Relaxed point defects in W2Se13Bi3Al3 (P312)

Each is one defect in a periodic cell, named by the atoms that it adds and removes. Nearby atoms may have rearranged, and its site needn't be the most stable one. Unless it was free, the lattice is the bulk crystal's, which may come from another functional.

Bi in place of one W atom (Al18Bi19Se78W11, charge -2, atomic moments summing to 0.7 μB), loosely relaxed in r2SCAN+rVV10:
126
Lattice="9.9943 5.7702 0 0 11.5404 0 0 0 26.6217" pbc="T T T"
W 1.791 2.949 -0.002
W 0.003 5.712 -0.001
W 6.539 5.846 -0.002
Bi 9.961 5.777 -0.001
W 1.675 8.51 -0.001
W 4.951 8.684 -0.001
W 8.2 8.729 0
W 6.677 11.55 0.001
W 3.46 11.606 0
W 8.337 14.287 0
W 5.05 14.454 -0.001
Se 0.002 3.779 1.61
Se 6.724 3.883 1.612
Se 3.284 9.645 1.613
Se 3.411 3.877 1.681
Se 1.666 6.637 1.674
Se 4.912 6.774 1.675
Se 8.093 6.871 1.745
Se 0.01 9.36 1.732
Se 6.581 9.674 1.677
Se 8.343 12.418 1.683
Se 1.886 12.622 1.725
Se 5.074 12.553 1.678
Se 3.32 5.745 5.038
Se 6.654 7.671 5.015
Se 3.326 13.439 5.016
Se 9.991 13.436 5.023
Se 9.984 17.286 5.011
Se 3.33 9.59 5.063
Se 9.984 9.605 5.062
Se 6.653 11.519 5.051
Se 6.652 15.358 5.066
Bi 2.22 3.813 6.737
Bi 5.543 5.756 6.739
Bi 2.208 7.665 6.742
Bi 8.871 7.664 6.728
Bi 5.556 9.582 6.746
Bi 2.208 11.524 6.732
Bi 8.875 11.529 6.75
Bi 5.53 13.434 6.748
Bi 8.888 15.361 6.736
Se 1.111 1.93 8.868
Se 4.445 3.858 8.874
Se 1.111 5.771 8.873
Se 7.774 5.776 8.868
Se 4.441 7.705 8.873
Se 1.116 9.625 8.869
Se 7.78 9.624 8.879
Se 4.444 11.541 8.878
Se 7.771 13.475 8.878
Al 0.002 0.001 10.499
Al 6.664 3.848 10.5
Al 3.333 5.77 10.504
Al 6.666 7.699 10.504
Al 3.335 9.619 10.5
Al 9.993 9.62 10.5
Al 6.663 11.54 10.505
Al 3.333 13.463 10.502
Al 9.991 13.466 10.503
Se 2.222 3.849 11.672
Se 5.556 5.776 11.672
Se 2.221 7.697 11.67
Se 8.889 7.696 11.672
Se 5.553 9.62 11.679
Se 2.222 11.544 11.673
Se 8.885 11.545 11.676
Se 5.553 13.469 11.675
Se 8.886 15.394 11.673
Se 1.107 1.918 14.948
Se 4.44 3.843 14.945
Se 1.108 5.766 14.945
Se 7.775 5.764 14.948
Se 4.441 7.691 14.943
Se 1.109 9.614 14.948
Se 7.77 9.611 14.949
Se 7.773 13.461 14.948
Se 4.44 11.538 14.953
Al 3.328 1.927 16.119
Al 0 3.846 16.12
Al 6.661 3.846 16.121
Al 3.331 5.77 16.116
Al 0.002 7.692 16.118
Al 6.66 7.687 16.117
Al 3.331 9.613 16.121
Al 0.001 11.538 16.122
Al 6.664 11.54 16.118
Se 2.213 3.843 17.743
Se 5.553 5.759 17.742
Se 2.224 7.689 17.743
Se 5.545 9.611 17.749
Se 8.88 11.53 17.747
Se 5.556 13.461 17.748
Se 8.883 7.688 17.752
Se 2.22 11.53 17.752
Se 8.881 15.38 17.753
Bi 1.127 1.939 19.884
Bi 4.439 3.864 19.871
Bi 1.116 5.809 19.875
Bi 7.786 5.801 19.891
Bi 4.465 7.712 19.874
Bi 1.11 9.641 19.89
Bi 7.775 9.638 19.88
Bi 4.453 11.573 19.88
Bi 7.793 13.485 19.883
Se 0.009 0.026 21.609
Se 3.345 1.946 21.597
Se 0.012 3.875 21.555
Se 6.661 3.867 21.557
Se 3.339 5.792 21.569
Se 0.01 7.715 21.605
Se 6.672 7.719 21.604
Se 3.348 9.637 21.558
Se 6.672 11.566 21.582
Se 3.413 3.877 24.936
Se 1.665 6.638 24.943
Se 4.912 6.776 24.942
Se 8.094 6.872 24.875
Se 0.01 9.361 24.888
Se 6.582 9.675 24.945
Se 8.342 12.419 24.939
Se 1.887 12.621 24.894
Se 5.075 12.552 24.944
Se 0 3.779 25.008
Se 3.284 9.645 25.006
Se 6.726 15.421 25.009
W 3.337 5.756 26.619

W in place of one Se atom (Al18Bi18Se77W13, charge +2), loosely relaxed in r2SCAN+rVV10:
126
Lattice="9.9943 5.7702 0 0 11.5404 0 0 0 26.6217" pbc="T T T"
W 1.667 2.888 0.013
W 4.99 2.887 0.011
W 3.33 5.777 0.012
W 6.66 5.782 0.011
W 9.992 5.774 0.013
W 1.659 8.659 0.012
W 5 8.659 0.013
W 8.323 8.659 0.013
W 6.663 11.546 0.012
W 3.329 11.552 0.012
W 9.992 11.55 0.014
W 8.332 14.428 0.012
Se 6.66 3.853 1.649
Se 1.662 0.966 1.669
Se 3.329 3.854 1.667
Se 1.663 6.738 1.668
Se 4.993 6.738 1.668
Se 8.326 6.736 1.667
Se 3.328 9.624 1.651
Se 6.66 9.625 1.669
Se 9.992 9.623 1.657
Se 4.996 12.508 1.668
Se 8.325 12.508 1.67
Se 9.991 15.393 1.669
Se 3.36 1.969 5.085
Se 9.914 5.745 5.087
Se 3.265 5.76 5.072
Se 6.671 7.716 5.054
Se 3.349 9.541 5.108
Se 6.685 15.323 5.107
Se 9.975 9.584 5.181
Se 6.644 11.507 5.172
Se 9.982 13.44 5.162
Bi 5.535 5.76 6.575
Bi 2.201 11.516 6.67
Bi 2.217 3.819 6.839
Bi 8.865 7.651 6.846
Bi 5.527 13.441 6.849
Bi 2.208 7.685 6.862
Bi 5.524 9.583 6.862
Bi 8.873 11.523 6.862
Bi 8.888 15.372 6.861
Se 1.148 1.849 8.949
Se 1.187 9.751 8.928
Se 4.326 11.539 8.944
Se 4.474 3.909 8.967
Se 1.107 5.785 8.996
Se 7.705 5.763 8.991
Se 4.456 7.648 9.011
Se 7.764 9.613 9
Se 7.779 13.471 8.995
Al 3.515 2.256 10.517
Al 9.573 5.775 10.598
Al 9.962 9.626 10.641
W 2.209 11.499 10.622
Al 6.694 11.51 10.647
Al 9.953 13.385 10.647
Al 6.66 15.365 10.642
Al 3.313 5.757 10.652
Al 6.657 7.681 10.673
Al 3.546 9.245 10.66
Se 2.182 3.851 11.827
Se 5.54 5.745 11.814
Se 8.872 11.514 11.842
Se 5.575 13.43 11.819
Se 8.866 15.312 11.838
Se 2.161 7.62 11.859
Se 8.851 7.737 11.853
Se 5.627 9.603 11.872
Se 1.133 1.9 14.857
Se 4.448 3.848 14.885
Se 1.116 5.769 14.893
Se 7.778 5.77 14.889
Se 4.448 7.692 14.889
Se 1.129 9.643 14.861
Se 7.78 9.62 14.896
Se 4.42 11.543 14.859
Se 7.779 13.464 14.888
Al 0.016 3.839 16.041
Al 0.01 7.707 16.04
Al 6.659 11.547 16.042
Al 0.008 0.007 16.055
Al 3.34 1.929 16.051
Al 6.669 3.851 16.054
Al 3.341 5.773 16.054
Al 6.669 7.695 16.054
Al 3.338 9.623 16.052
Se 2.221 3.836 17.661
Se 5.561 5.763 17.678
Se 2.221 7.703 17.662
Se 8.907 7.692 17.66
Se 5.553 9.627 17.659
Se 2.228 11.536 17.665
Se 8.893 11.537 17.674
Se 5.558 13.452 17.66
Se 8.901 15.38 17.662
Bi 1.137 1.95 19.798
Bi 4.458 3.877 19.786
Bi 1.131 5.804 19.775
Bi 7.797 5.805 19.785
Bi 4.465 7.726 19.781
Bi 7.787 9.647 19.78
Bi 1.126 9.65 19.797
Bi 4.459 11.576 19.796
Bi 7.795 13.493 19.776
Se 0.014 0.032 21.498
Se 3.356 1.957 21.502
Se 0.015 3.882 21.464
Se 6.681 3.881 21.464
Se 3.357 5.803 21.48
Se 0.015 7.714 21.485
Se 6.677 7.714 21.485
Se 3.354 9.642 21.475
Se 6.688 11.57 21.483
Se 1.662 0.967 24.978
Se 3.328 3.854 24.977
Se 6.66 3.852 24.992
Se 1.663 6.737 24.977
Se 4.993 6.739 24.976
Se 8.327 6.738 24.977
Se 3.329 9.623 24.992
Se 6.661 9.624 24.977
Se 9.991 9.623 24.993
Se 4.996 12.507 24.976
Se 8.326 12.507 24.976
Se 9.992 15.394 24.976

W in place of one Se atom (Al18Bi18Se77W13, charge -2), loosely relaxed in r2SCAN+rVV10:
126
Lattice="9.9943 5.7702 0 0 11.5404 0 0 0 26.6217" pbc="T T T"
W 6.672 5.735 0.007
W 9.941 5.79 0.012
W 3.32 5.861 0.009
W 1.73 8.714 0.007
W 5.012 8.69 0.033
W 8.337 14.435 0.039
W 4.958 2.918 0.054
W 1.578 2.964 0.09
W 3.308 11.61 0.055
W 6.633 11.57 0.082
W 9.413 10.002 1.296
Se 1.575 1.044 1.703
Se 6.647 3.843 1.685
Se 3.243 3.929 1.698
Se 5.01 6.74 1.666
Se 8.294 6.659 1.712
Se 1.753 6.848 1.713
Se 6.691 9.61 1.724
Se 0.027 9.651 1.661
Se 3.352 9.684 1.684
Se 8.37 12.498 1.72
Se 4.956 12.557 1.722
Se 9.878 9.55 3.682
Se 0.051 7.739 4.862
Se 6.469 11.523 4.876
Se 3.268 1.886 5.125
Se 3.25 5.673 5.093
Se 6.734 7.681 5.111
Se 3.335 9.513 5.122
Se 6.644 15.338 5.121
Se 9.984 17.259 5.13
Bi 9.059 11.127 5.726
Bi 1.974 3.716 6.833
Bi 5.512 5.729 6.776
Bi 2.165 7.582 6.751
Bi 9.038 7.756 6.847
Bi 5.596 9.573 6.751
Bi 2.222 11.452 6.777
Bi 5.549 13.402 6.798
Bi 8.873 15.28 6.798
Se 4.534 3.786 8.847
Se 7.811 5.685 8.807
Se 4.406 7.732 8.792
Se 1.158 1.855 8.947
Se 1.133 5.714 8.931
Se 7.794 9.541 8.913
Se 1.104 9.592 8.91
Se 4.439 11.517 8.926
Se 7.816 13.338 8.859
Al 6.664 15.304 10.408
Al 0.011 3.792 10.516
Al 3.269 5.723 10.478
Al 6.704 7.719 10.467
Al 3.335 9.571 10.514
Al 0.004 11.432 10.535
Al 6.684 11.505 10.505
Al 9.974 13.387 10.491
Al 3.378 13.375 10.559
Se 5.545 5.771 11.567
Se 2.255 3.774 11.692
Se 8.902 7.612 11.68
Se 2.22 7.656 11.68
Se 5.557 9.581 11.685
Se 2.227 11.468 11.727
Se 8.892 11.474 11.712
Se 5.582 13.422 11.711
Se 8.855 15.315 11.678
Se 1.124 1.931 14.991
Se 4.458 3.862 14.98
Se 1.124 5.777 14.992
Se 7.786 5.781 14.987
Se 4.455 7.704 14.996
Se 1.123 9.622 14.997
Se 7.786 9.626 14.996
Se 4.452 11.549 15.002
Se 7.791 13.471 14.992
Al 3.347 1.948 16.15
Al 6.676 3.86 16.147
Al 0.012 0.013 16.153
Al 0.016 3.856 16.158
Al 3.346 5.779 16.151
Al 0.014 7.701 16.156
Al 6.678 7.705 16.153
Al 3.343 9.626 16.161
Al 6.679 11.556 16.156
Se 2.239 3.857 17.796
Se 5.575 5.776 17.8
Se 2.239 7.699 17.809
Se 8.906 7.712 17.803
Se 5.573 9.629 17.812
Se 8.906 11.549 17.81
Se 2.23 11.55 17.81
Se 5.573 13.479 17.793
Se 8.895 15.403 17.8
Bi 1.143 1.971 19.934
Bi 4.465 3.89 19.911
Bi 1.137 5.81 19.941
Bi 7.802 5.82 19.914
Bi 4.475 7.732 19.911
Bi 1.135 9.657 19.903
Bi 7.805 9.663 19.934
Bi 4.468 11.588 19.906
Bi 7.803 13.501 19.909
Se 0.035 0.038 21.614
Se 3.368 1.964 21.629
Se 0.03 3.886 21.646
Se 6.693 3.892 21.593
Se 3.37 5.81 21.62
Se 0.022 7.736 21.623
Se 6.689 7.74 21.626
Se 3.359 9.659 21.587
Se 6.683 11.59 21.618
Se 8.311 6.584 24.835
Se 1.824 6.873 24.827
Se 1.625 1.05 25.028
Se 3.264 3.885 25.03
Se 5.016 6.763 24.993
Se 0.005 9.635 24.997
Se 3.369 9.711 25.016
Se 6.615 9.672 24.982
Se 4.98 12.543 25.035
Se 8.285 12.55 24.993
Se 6.637 15.351 25.019
Se 9.87 9.725 25.173
W 0.19 6.106 26.548
W 8.153 8.395 26.552

W in place of one Se atom (Al18Bi18Se77W13, charge -4), loosely relaxed in r2SCAN+rVV10:
126
Lattice="9.9943 5.7702 0 0 11.5404 0 0 0 26.6217" pbc="T T T"
W 9.751 10.688 1.159
Se 5.346 7.422 1.546
Se 0.38 10.323 1.533
Se 1.912 1.745 1.569
Se 6.991 4.534 1.595
Se 3.586 4.596 1.567
Se 8.645 7.329 1.596
Se 2.083 7.528 1.591
Se 7.069 10.293 1.604
Se 3.701 10.375 1.597
Se 5.305 13.239 1.617
Se 8.714 13.215 1.593
Se 0.477 4.823 3.41
Bi 9.431 8.591 5.014
Se 3.144 9.186 5.246
Se 6.433 11.182 5.249
Se 3.214 13.03 5.22
Se 6.478 14.981 5.247
Se 3.184 5.335 5.318
Se 6.565 7.277 5.291
Se 9.766 13.091 5.33
Se 9.77 16.961 5.284
Bi 1.877 3.318 6.86
Bi 2.026 7.257 6.937
Bi 5.433 9.13 6.89
Bi 8.689 10.946 6.894
Bi 1.948 11.148 6.877
Bi 5.453 5.405 6.959
Bi 5.369 13.076 6.989
Bi 8.693 15.087 6.963
Se 0.97 1.561 9.106
Se 4.298 3.511 9.099
Se 0.946 5.404 9.079
Se 4.281 7.333 9.058
Se 0.943 9.266 9.061
Se 7.597 9.275 9.104
Se 4.273 11.16 9.062
Se 7.611 13.132 9.091
Se 7.601 5.42 9.16
Al 9.824 9.231 10.643
Al 6.513 11.139 10.61
Al 3.123 13.093 10.611
Al 6.51 15.054 10.615
Al 3.166 5.365 10.66
Al 6.502 7.294 10.671
Al 3.178 9.264 10.656
Al 9.802 13.075 10.652
Al 9.804 16.932 10.666
Se 2.057 7.328 11.814
Se 5.376 13.08 11.812
Se 2.046 3.482 11.873
Se 5.36 5.41 11.892
Se 8.723 7.329 11.877
Se 5.382 9.234 11.857
Se 2.05 11.159 11.857
Se 8.727 11.165 11.866
Se 8.735 15 11.881
Se 0.991 9.337 14.949
Se 7.649 13.182 14.95
Se 0.983 1.646 14.957
Se 4.318 3.569 14.954
Se 0.99 5.497 14.952
Se 7.647 5.495 14.958
Se 4.315 7.421 14.965
Se 7.652 9.334 14.955
Se 4.321 11.264 14.954
Al 3.207 5.497 16.106
Al 6.54 7.423 16.108
Al 3.206 9.352 16.104
Al 9.876 9.351 16.105
Al 6.545 11.263 16.099
Al 3.207 13.19 16.098
Al 9.872 13.193 16.098
Al 6.542 15.108 16.097
Al 9.875 17.031 16.1
Se 2.102 3.583 17.758
Se 5.437 5.505 17.768
Se 2.1 7.422 17.77
Se 8.769 7.428 17.774
Se 5.451 9.358 17.767
Se 2.101 11.276 17.758
Se 8.773 11.267 17.758
Se 5.442 13.205 17.764
Se 8.772 15.122 17.751
Bi 4.337 3.61 19.85
Bi 7.667 5.529 19.849
Bi 4.335 7.461 19.847
Bi 4.334 11.306 19.849
Bi 7.671 13.23 19.842
Bi 1.006 1.699 19.884
Bi 1.006 5.531 19.869
Bi 1.004 9.381 19.856
Bi 7.68 9.381 19.869
Se 6.564 7.455 21.55
Se 3.227 9.382 21.55
Se 6.555 11.326 21.547
Se 6.554 15.134 21.545
Se 3.232 5.551 21.554
Se 9.895 9.383 21.601
Se 3.247 13.23 21.566
Se 9.897 13.232 21.557
Se 9.886 17.081 21.556
Se 8.659 7.247 24.699
Se 2.178 7.553 24.7
Se 1.968 1.723 24.902
Se 6.973 4.512 24.889
Se 3.631 4.558 24.903
Se 5.355 7.454 24.896
Se 0.368 10.298 24.891
Se 6.973 10.345 24.885
Se 3.731 10.406 24.891
Se 5.325 13.225 24.927
Se 8.609 13.246 24.866
Se 0.218 4.643 25.02
W 0.522 6.8 26.411
W 8.517 9.048 26.421
W 0.29 0.698 26.507
W 7.022 6.414 26.516
W 3.654 6.529 26.513
W 2.106 9.392 26.51
W 8.66 15.125 26.536
W 5.313 3.604 26.564
W 1.93 3.652 26.554
W 5.359 9.389 26.551
W 3.651 12.293 26.566
W 6.986 12.266 26.593

W in place of one Se atom (Al18Bi18Se77W13, charge +1, atomic moments summing to 1 μB), loosely relaxed in r2SCAN+rVV10:
126
Lattice="9.9943 5.7702 0 0 11.5404 0 0 0 26.6217" pbc="T T T"
W 1.666 2.889 0.006
W 4.988 2.889 0.004
W 3.327 5.778 0.005
W 6.658 5.784 0.004
W 9.991 5.776 0.006
W 1.656 8.66 0.004
W 4.999 8.66 0.005
W 8.32 8.66 0.007
W 6.66 11.548 0.006
W 3.327 11.554 0.004
W 9.989 11.552 0.007
W 8.33 14.429 0.006
Se 6.658 3.855 1.641
Se 3.326 9.626 1.641
Se 9.99 9.624 1.649
Se 1.66 0.968 1.663
Se 3.326 3.856 1.659
Se 1.661 6.739 1.662
Se 4.991 6.738 1.661
Se 8.324 6.738 1.66
Se 6.658 9.627 1.662
Se 4.994 12.508 1.663
Se 8.322 12.509 1.665
Se 9.99 15.394 1.663
Se 3.351 1.973 5.029
Se 3.259 5.76 5.002
Se 9.888 5.768 5.035
Se 6.626 7.731 5.005
Se 3.334 9.56 5.061
Se 9.955 9.613 5.147
Se 6.649 15.345 5.069
Se 6.63 11.503 5.176
Se 9.983 13.457 5.165
Bi 5.503 5.78 6.532
Bi 2.186 11.527 6.593
Bi 2.204 3.824 6.785
Bi 2.231 7.685 6.841
Bi 8.836 7.675 6.791
Bi 5.513 13.457 6.823
Bi 8.854 15.395 6.834
Bi 5.491 9.584 6.869
Bi 8.86 11.531 6.867
Se 1.155 9.698 8.803
Se 1.054 1.956 8.882
Se 4.462 3.905 8.936
Se 7.68 5.778 8.946
Se 4.335 11.558 8.855
Se 1.116 5.802 8.958
Se 7.724 9.64 8.961
Se 7.775 13.486 8.951
Se 4.444 7.678 9.076
W 2.226 11.411 10.397
Al 3.511 2.215 10.472
Al 9.58 5.81 10.509
Al 3.344 5.727 10.63
Al 0.002 7.603 10.635
Al 6.643 7.653 10.643
Al 9.993 9.577 10.571
Al 6.682 15.342 10.606
Al 6.712 11.475 10.656
Al 3.547 9.248 10.873
Se 2.198 3.82 11.783
Se 5.569 5.701 11.805
Se 8.849 7.721 11.807
Se 8.908 11.487 11.793
Se 5.591 13.409 11.773
Se 8.909 15.323 11.777
Se 2.172 7.517 11.892
Se 5.707 9.561 11.914
Se 1.131 1.904 14.904
Se 4.45 3.844 14.917
Se 1.115 5.759 14.938
Se 7.787 5.772 14.918
Se 4.453 7.694 14.921
Se 1.133 9.629 14.901
Se 7.798 9.62 14.942
Se 4.439 11.539 14.903
Se 7.786 13.463 14.917
Al 0.023 3.834 16.101
Al 3.345 5.771 16.086
Al 0.015 7.704 16.081
Al 6.676 7.697 16.087
Al 3.344 9.622 16.091
Al 0.013 11.54 16.085
Al 6.669 11.548 16.084
Al 3.345 13.464 16.084
Al 6.674 15.391 16.081
Se 2.227 3.839 17.711
Se 5.565 5.768 17.71
Se 2.231 7.703 17.705
Se 8.907 7.696 17.713
Se 5.559 9.624 17.706
Se 2.237 11.535 17.712
Se 8.894 11.547 17.725
Se 5.565 13.464 17.703
Se 8.9 15.391 17.702
Bi 1.139 1.951 19.828
Bi 4.463 3.883 19.83
Bi 1.134 5.812 19.819
Bi 7.799 5.809 19.826
Bi 4.47 7.727 19.822
Bi 1.128 9.652 19.826
Bi 7.791 9.654 19.821
Bi 4.465 11.579 19.825
Bi 7.801 13.497 19.821
Se 0.02 0.033 21.531
Se 3.359 1.959 21.535
Se 0.023 3.883 21.499
Se 6.685 3.887 21.505
Se 3.356 5.808 21.526
Se 0.022 7.725 21.529
Se 6.685 7.725 21.528
Se 3.356 9.651 21.504
Se 6.689 11.579 21.525
Se 1.659 0.969 24.969
Se 3.326 3.855 24.969
Se 6.658 3.854 24.986
Se 1.661 6.738 24.969
Se 4.991 6.74 24.968
Se 8.325 6.739 24.969
Se 3.326 9.625 24.986
Se 6.659 9.626 24.97
Se 9.989 9.624 24.988
Se 4.994 12.508 24.969
Se 8.323 12.509 24.97
Se 9.989 15.396 24.969

W in place of one Se atom (Al18Bi18Se77W13, charge -1, atomic moments summing to 0.9 μB), loosely relaxed in r2SCAN+rVV10:
126
Lattice="9.9943 5.7702 0 0 11.5404 0 0 0 26.6217" pbc="T T T"
W 3.312 5.834 0.029
W 6.655 5.755 0.025
W 9.953 5.81 0.033
W 1.708 8.722 0.022
W 4.992 8.714 0.045
W 4.956 2.932 0.067
W 1.617 2.953 0.1
W 3.297 11.607 0.066
W 6.661 11.563 0.076
W 8.308 14.443 0.051
W 9.538 9.942 1.364
Se 1.59 1.042 1.727
Se 3.257 3.922 1.727
Se 6.636 3.862 1.703
Se 8.287 6.692 1.715
Se 1.714 6.835 1.705
Se 4.99 6.759 1.679
Se 6.676 9.627 1.737
Se 0.005 9.659 1.675
Se 3.332 9.687 1.701
Se 4.972 12.549 1.718
Se 8.353 12.504 1.736
Se 9.856 9.561 3.75
Se 0.051 7.722 4.879
Se 6.496 11.52 4.906
Se 3.25 5.667 5.094
Se 6.738 7.678 5.12
Se 3.344 9.506 5.128
Se 3.275 13.423 5.127
Se 6.651 15.323 5.128
Se 9.985 17.248 5.131
Bi 9.049 11.164 5.838
Bi 1.981 3.709 6.836
Bi 5.521 5.717 6.778
Bi 2.18 7.578 6.764
Bi 5.6 9.567 6.77
Bi 2.227 11.447 6.779
Bi 5.55 13.402 6.819
Bi 8.872 15.281 6.812
Bi 9.04 7.741 6.862
Se 4.533 3.788 8.842
Se 7.81 5.679 8.795
Se 4.412 7.719 8.793
Se 7.815 13.328 8.848
Se 1.163 1.848 8.947
Se 1.131 5.71 8.923
Se 7.802 9.539 8.903
Se 1.109 9.587 8.909
Se 4.438 11.511 8.927
Al 6.662 15.297 10.41
Al 0.013 3.79 10.514
Al 3.275 5.718 10.477
Al 6.705 7.712 10.472
Al 3.335 9.569 10.526
Al 0.011 11.427 10.542
Al 6.682 11.503 10.512
Al 9.983 13.382 10.496
Al 3.372 13.367 10.571
Se 5.552 5.764 11.564
Se 2.253 3.774 11.688
Se 2.225 7.649 11.679
Se 8.903 7.609 11.672
Se 5.561 9.576 11.682
Se 2.227 11.463 11.736
Se 8.894 11.471 11.706
Se 5.582 13.419 11.708
Se 8.855 15.309 11.668
Se 1.126 1.931 14.978
Se 4.46 3.859 14.969
Se 1.127 5.775 14.978
Se 7.788 5.779 14.972
Se 4.457 7.702 14.979
Se 1.124 9.62 14.982
Se 7.789 9.623 14.979
Se 4.457 11.548 14.985
Se 7.792 13.469 14.977
Al 0.014 0.012 16.135
Al 3.349 1.943 16.133
Al 0.017 3.856 16.141
Al 6.681 3.858 16.131
Al 3.349 5.779 16.134
Al 0.015 7.7 16.137
Al 6.681 7.703 16.134
Al 3.347 9.625 16.141
Al 6.682 11.552 16.137
Se 2.24 3.858 17.787
Se 5.577 5.776 17.787
Se 2.243 7.701 17.796
Se 8.909 7.711 17.79
Se 5.575 9.629 17.795
Se 8.908 11.548 17.792
Se 2.234 11.55 17.794
Se 5.576 13.479 17.784
Se 8.897 15.403 17.786
Bi 1.145 1.966 19.912
Bi 4.47 3.887 19.89
Bi 1.14 5.812 19.915
Bi 7.807 5.818 19.891
Bi 4.479 7.732 19.887
Bi 1.135 9.658 19.885
Bi 7.805 9.658 19.911
Bi 4.471 11.588 19.883
Bi 7.807 13.505 19.888
Se 0.035 0.038 21.599
Se 3.37 1.965 21.61
Se 0.034 3.888 21.619
Se 6.698 3.893 21.573
Se 3.373 5.811 21.599
Se 0.026 7.738 21.607
Se 6.692 7.735 21.608
Se 3.362 9.658 21.567
Se 6.687 11.591 21.596
Se 8.303 6.621 24.882
Se 1.792 6.865 24.869
Se 1.624 1.044 25.028
Se 6.623 3.837 25.028
Se 3.275 3.89 25.026
Se 4.997 6.773 25.014
Se 3.345 9.715 25.021
Se 6.603 9.678 24.969
Se 8.263 12.573 24.966
Se 9.983 15.42 25.018
Se 4.978 12.546 25.054
Se 9.891 9.718 25.177
W 0.105 6.114 26.551
W 8.127 8.462 26.576

W in place of one Se atom (Al18Bi18Se77W13, charge -3, atomic moments summing to 0.7 μB), loosely relaxed in r2SCAN+rVV10:
126
Lattice="9.9943 5.7702 0 0 11.5404 0 0 0 26.6217" pbc="T T T"
W 9.752 10.667 1.163
Se 0.38 10.321 1.543
Se 1.914 1.737 1.579
Se 6.991 4.532 1.605
Se 3.586 4.594 1.58
Se 8.644 7.327 1.603
Se 5.345 7.42 1.554
Se 2.082 7.524 1.603
Se 7.065 10.29 1.609
Se 3.702 10.37 1.606
Se 5.307 13.234 1.627
Se 8.715 13.21 1.607
Se 0.432 4.757 3.447
Bi 9.376 8.462 4.992
Se 3.165 13.081 5.238
Se 6.477 14.984 5.236
Se 9.796 16.963 5.249
Se 3.187 5.361 5.32
Se 6.564 7.312 5.258
Se 3.163 9.223 5.252
Se 6.486 11.164 5.25
Se 9.775 13.111 5.333
Bi 1.889 3.38 6.918
Bi 5.463 5.415 6.95
Bi 2.041 7.296 6.926
Bi 5.443 9.156 6.909
Bi 8.724 10.982 6.926
Bi 1.957 11.171 6.897
Bi 5.378 13.084 6.96
Bi 8.693 15.102 6.957
Se 4.28 3.508 9.03
Se 4.283 7.326 9.05
Se 4.269 11.159 9.043
Se 7.623 13.112 9.031
Se 0.974 1.571 9.09
Se 0.942 5.406 9.056
Se 7.597 5.422 9.139
Se 0.93 9.271 9.052
Se 7.607 9.286 9.086
Al 9.823 9.235 10.642
Al 6.515 11.125 10.599
Al 3.112 13.085 10.601
Al 6.516 15.067 10.589
Al 3.165 5.384 10.661
Al 6.494 7.291 10.667
Al 3.179 9.271 10.656
Al 9.811 13.085 10.66
Al 9.808 16.922 10.663
Se 2.053 3.49 11.845
Se 2.058 7.335 11.808
Se 5.385 9.236 11.844
Se 2.049 11.162 11.849
Se 8.728 11.176 11.846
Se 5.384 13.096 11.753
Se 5.355 5.397 11.865
Se 8.72 7.324 11.854
Se 8.72 14.993 11.856
Se 0.983 1.645 14.958
Se 4.319 3.565 14.956
Se 0.989 5.495 14.954
Se 7.648 5.492 14.959
Se 4.315 7.417 14.965
Se 0.99 9.335 14.954
Se 7.651 9.334 14.958
Se 4.32 11.265 14.958
Se 7.647 13.181 14.955
Al 3.208 5.492 16.111
Al 6.539 7.419 16.112
Al 3.207 9.348 16.111
Al 9.876 9.348 16.111
Al 6.543 11.262 16.109
Al 3.206 13.192 16.107
Al 9.871 13.19 16.106
Al 6.541 15.108 16.107
Al 9.874 17.031 16.108
Se 2.103 3.58 17.753
Se 5.437 5.503 17.763
Se 2.101 7.423 17.765
Se 8.769 7.427 17.769
Se 5.446 9.354 17.762
Se 2.101 11.274 17.757
Se 8.773 11.267 17.757
Se 5.44 13.203 17.762
Se 8.771 15.122 17.75
Bi 7.67 13.229 19.845
Bi 1.005 1.696 19.879
Bi 4.336 3.611 19.855
Bi 1.006 5.531 19.871
Bi 7.666 5.53 19.853
Bi 4.334 7.46 19.853
Bi 1.005 9.379 19.856
Bi 7.678 9.382 19.869
Bi 4.335 11.306 19.852
Se 6.554 11.324 21.548
Se 6.553 15.134 21.548
Se 3.23 5.548 21.557
Se 6.564 7.457 21.552
Se 3.227 9.382 21.551
Se 9.893 9.381 21.596
Se 3.243 13.229 21.565
Se 9.896 13.23 21.558
Se 9.888 17.08 21.554
Se 8.658 7.242 24.707
Se 2.171 7.548 24.716
Se 1.969 1.718 24.913
Se 6.974 4.507 24.9
Se 3.63 4.555 24.916
Se 5.352 7.448 24.905
Se 0.366 10.295 24.902
Se 6.973 10.345 24.892
Se 3.728 10.401 24.899
Se 5.327 13.223 24.937
Se 8.612 13.245 24.877
Se 0.22 4.638 25.035
W 0.516 6.793 26.428
W 8.514 9.043 26.428
W 0.29 0.695 26.517
W 7.02 6.411 26.525
W 3.653 6.525 26.524
W 2.103 9.389 26.522
W 8.66 15.122 26.55
W 1.932 3.644 26.569
W 5.313 3.601 26.576
W 5.357 9.385 26.558
W 3.653 12.287 26.576
W 6.989 12.265 26.602
